Relaxed structures: Pnma CaTiO3(001) on Pm-3m SrTiO3(110)

1 cell of CaTiO3(001) on 2 of SrTiO3(110), with [100] along [1-10]; the film is strained by +2.4% and +1.4% in the plane and −1.3% along its normal. The learned potential PET-MAD placed the film on the substrate, for up to three pairs of terminations. DFT then relaxed up to 6 Å on each side of the interface, with the rest of the substrate held and the rest of the film rigid, and the same atoms of each slab alone.

The interface (14 Ca, 84 O, 14 Sr and 28 Ti atoms), relaxed in r2SCAN+rVV10:
140
Lattice="0 5.5182 0 -7.804 0 0 0 0 50.4" pbc="T T F"
O -5.85 4.438 6.675
O -1.948 4.438 6.675
O -7.802 2.602 7.581
O -3.9 2.602 7.581
Ti -5.852 3.034 7.704
Ti -1.95 3.034 7.704
Sr -7.802 0.075 7.757
Sr -3.901 0.075 7.757
O -5.852 1.203 8.994
O -1.95 1.203 8.994
O -5.854 3.964 9.254
O -1.952 3.964 9.254
Ti -5.851 0.065 10.481
Ti -1.949 0.065 10.481
Sr -7.803 2.793 10.527
Sr -3.901 2.793 10.527
O -3.902 5.502 10.489
O 0 5.502 10.489
O -5.853 1.38 11.874
O -1.951 1.38 11.874
O -5.853 4.139 11.874
O -1.951 4.139 11.874
Sr -3.902 0 13.254
Sr 0 0 13.254
Ti -5.853 2.759 13.254
O -3.902 2.759 13.254
Ti -1.951 2.759 13.254
O 0 2.759 13.254
O -5.853 1.38 14.633
O -1.951 1.38 14.633
O -5.853 4.139 14.633
O -1.951 4.139 14.633
Ti -5.853 0 16.013
O -3.902 0 16.013
Ti -1.951 0 16.013
O 0 0 16.013
Sr -3.902 2.759 16.013
Sr 0 2.759 16.013
O -5.853 1.38 17.392
O -1.951 1.38 17.392
O -5.853 4.139 17.392
O -1.951 4.139 17.392
Sr -3.902 0 18.772
Sr 0 0 18.772
Ti -5.853 2.759 18.772
O -3.902 2.759 18.772
Ti -1.951 2.759 18.772
O 0 2.759 18.772
O -5.821 4.176 20.114
O -1.977 4.173 20.114
O -5.812 1.414 20.184
O -1.987 1.411 20.183
O -7.799 0.028 21.421
Sr -0.01 2.729 21.508
Sr -3.915 2.768 21.502
Ti -5.886 5.501 21.531
Ti -1.952 5.505 21.532
O -3.896 5.503 21.62
O -5.984 4.062 22.829
O -1.805 4.06 22.826
O -5.941 1.315 22.985
O -1.849 1.312 22.983
O -3.888 2.769 24.082
Sr -3.917 0.081 24.236
Sr -0.022 5.461 24.215
Ti -5.882 2.766 24.31
Ti -2.012 2.778 24.301
O -7.787 2.737 24.545
O -5.643 4.285 25.495
O -2.121 4.292 25.497
O -5.604 1.536 25.806
O -2.172 1.542 25.815
O -7.776 0.116 26.699
Ca -3.957 2.947 26.877
Ca -0.045 2.545 26.972
Ti -5.932 5.497 26.997
Ti -2.009 5.505 27.024
O -3.872 5.386 27.338
O -6.153 3.879 28.078
O -1.606 3.91 28.1
O -6.09 1.127 28.546
O -1.66 1.153 28.524
O -3.871 2.659 29.217
Ti -5.931 2.754 29.643
Ti -2.034 2.764 29.606
Ca -0.03 5.267 29.554
Ca -3.938 0.253 29.683
O -7.773 2.845 30.016
O -5.546 4.359 30.713
O -2.252 4.369 30.708
O -5.535 1.604 31.173
O -2.254 1.608 31.171
O -0.004 0.109 31.878
Ca -3.911 2.999 32.202
Ca -0.002 2.509 32.317
Ti -5.857 5.514 32.259
Ti -1.955 5.514 32.259
O -3.91 5.404 32.638
O -6.159 3.911 33.355
O -1.658 3.902 33.35
O -1.656 1.144 33.813
O -6.154 1.151 33.809
O -3.909 2.648 34.528
Ti -5.858 2.755 34.907
Ti -1.956 2.755 34.906
Ca 0 5.269 34.851
Ca -3.909 0.241 34.964
O -0.004 2.865 35.286
O -5.562 4.361 36.002
O -2.255 4.367 35.999
O -5.562 1.601 36.456
O -2.26 1.606 36.46
O -0.004 0.109 37.173
Ca -3.911 2.999 37.497
Ca -0.002 2.509 37.611
Ti -5.857 5.514 37.554
Ti -1.955 5.514 37.553
O -3.91 5.404 37.932
O -6.159 3.911 38.65
O -1.658 3.902 38.645
O -1.659 1.145 39.113
O -6.16 1.152 39.11
O -3.912 2.624 39.854
Ca 0 5.245 40.131
Ca -3.903 0.227 40.226
Ti -5.849 2.686 40.226
Ti -1.936 2.685 40.23
O -0.01 2.899 40.561
O -5.623 4.473 41.183
O -2.193 4.472 41.183
O -5.682 1.714 41.805
O -2.135 1.71 41.805
O -0.004 0.164 42.754
Ca -0.002 2.569 42.845
Ti -5.816 5.247 42.804
Ti -1.995 5.247 42.803
Ca -3.905 2.631 43.029
O -3.907 0.18 43.156
O -5.914 3.771 43.742
O -1.894 3.773 43.742

The strained slab of Pnma CaTiO3(001) alone (14 Ca, 42 O and 14 Ti atoms), relaxed in r2SCAN+rVV10:
70
Lattice="0 5.5182 0 -7.804 0 0 0 0 30.72" pbc="T T F"
O -5.802 1.692 6.524
O -2.016 1.693 6.525
O -0.007 5.292 7.142
Ca -0.007 2.835 7.255
Ca -3.909 2.908 7.435
Ti -5.899 0.224 7.473
Ti -1.919 0.225 7.473
O -3.909 5.322 7.53
O -6.023 3.765 8.453
O -1.795 3.765 8.454
O -6.094 1.01 9.089
O -1.725 1.01 9.089
O -3.909 2.576 9.716
Ti -5.853 2.8 10.047
Ti -1.967 2.801 10.048
Ca -0.007 5.254 10.039
Ca -3.909 0.24 10.132
O -0.007 2.859 10.4
O -5.561 4.343 11.14
O -2.258 4.343 11.139
O -5.568 1.587 11.638
O -2.251 1.585 11.64
O -0.006 0.109 12.326
Ca -3.913 3 12.65
Ti -5.859 5.515 12.707
Ti -1.957 5.515 12.707
Ca -0.004 2.51 12.764
O -3.912 5.405 13.085
O -6.16 3.911 13.803
O -1.66 3.903 13.798
O -1.658 1.145 14.261
O -6.156 1.152 14.257
O -3.911 2.649 14.975
Ca -0.002 5.27 15.298
Ca -3.911 0.242 15.411
Ti -5.86 2.756 15.355
Ti -1.958 2.756 15.354
O -0.006 2.865 15.734
O -5.564 4.362 16.45
O -2.257 4.367 16.446
O -5.564 1.601 16.903
O -2.261 1.607 16.907
O -0.006 0.109 17.62
Ca -3.913 3 17.944
Ti -5.859 5.515 18.001
Ti -1.957 5.515 18.001
Ca -0.004 2.51 18.059
O -3.912 5.405 18.38
O -6.16 3.911 19.097
O -1.66 3.903 19.092
O -1.661 1.146 19.561
O -6.162 1.153 19.558
O -3.914 2.625 20.302
Ca -0.002 5.246 20.579
Ca -3.905 0.228 20.674
Ti -5.851 2.687 20.674
Ti -1.938 2.686 20.678
O -0.012 2.9 21.008
O -5.625 4.474 21.631
O -2.195 4.472 21.631
O -5.684 1.714 22.252
O -2.136 1.71 22.253
O -0.006 0.165 23.201
Ca -0.004 2.57 23.292
Ti -5.818 5.248 23.252
Ti -1.997 5.248 23.25
Ca -3.906 2.632 23.477
O -3.909 0.181 23.604
O -5.916 3.772 24.19
O -1.895 3.773 24.19
